Relaxed crystal structures

TaCo4Ni15 (P4/mmm), relaxed in r2SCAN:
{"group": "P4/mmm", "cell": {"a": 3.533, "c": 17.543}, "sites": [["Ta", "1a", 0, 0, 0], ["Co", "2g", 0, 0, 0.2069], ["Co", "2g", 0, 0, 0.4017], ["Ni", "1c", 0.5, 0.5, 0], ["Ni", "2e", 0, 0.5, 0.5], ["Ni", "2h", 0.5, 0.5, 0.2047], ["Ni", "2h", 0.5, 0.5, 0.4016], ["Ni", "4i", 0, 0.5, 0.1057], ["Ni", "4i", 0, 0.5, 0.3038]]}

Ni15Zn4Al (P4/mmm), relaxed in r2SCAN:
{"group": "P4/mmm", "cell": {"a": 3.531, "c": 17.659}, "sites": [["Ni", "1a", 0, 0, 0], ["Ni", "2e", 0, 0.5, 0.5], ["Ni", "2g", 0, 0, 0.1997], ["Ni", "2g", 0, 0, 0.4], ["Ni", "4i", 0, 0.5, 0.0995], ["Ni", "4i", 0, 0.5, 0.2999], ["Zn", "2h", 0.5, 0.5, 0.2001], ["Zn", "2h", 0.5, 0.5, 0.3999], ["Al", "1c", 0.5, 0.5, 0]]}

Mn4Ni15Ga (P4/mmm), relaxed in r2SCAN:
{"group": "P4/mmm", "cell": {"a": 3.552, "c": 17.675}, "sites": [["Mn", "2g", 0, 0, 0.1993], ["Mn", "2g", 0, 0, 0.3998], ["Ni", "1c", 0.5, 0.5, 0], ["Ni", "2e", 0, 0.5, 0.5], ["Ni", "2h", 0.5, 0.5, 0.1988], ["Ni", "2h", 0.5, 0.5, 0.3997], ["Ni", "4i", 0, 0.5, 0.0991], ["Ni", "4i", 0, 0.5, 0.2994], ["Ga", "1a", 0, 0, 0]]}

MnNi15Zn4 (P4/mmm), relaxed in r2SCAN:
{"group": "P4/mmm", "cell": {"a": 3.539, "c": 17.614}, "sites": [["Ni", "1a", 0, 0, 0], ["Ni", "2e", 0, 0.5, 0.5], ["Ni", "2g", 0, 0, 0.2], ["Ni", "2g", 0, 0, 0.4001], ["Ni", "4i", 0, 0.5, 0.1004], ["Ni", "4i", 0, 0.5, 0.3002], ["Zn", "2h", 0.5, 0.5, 0.2009], ["Zn", "2h", 0.5, 0.5, 0.4001], ["Mn", "1c", 0.5, 0.5, 0]]}
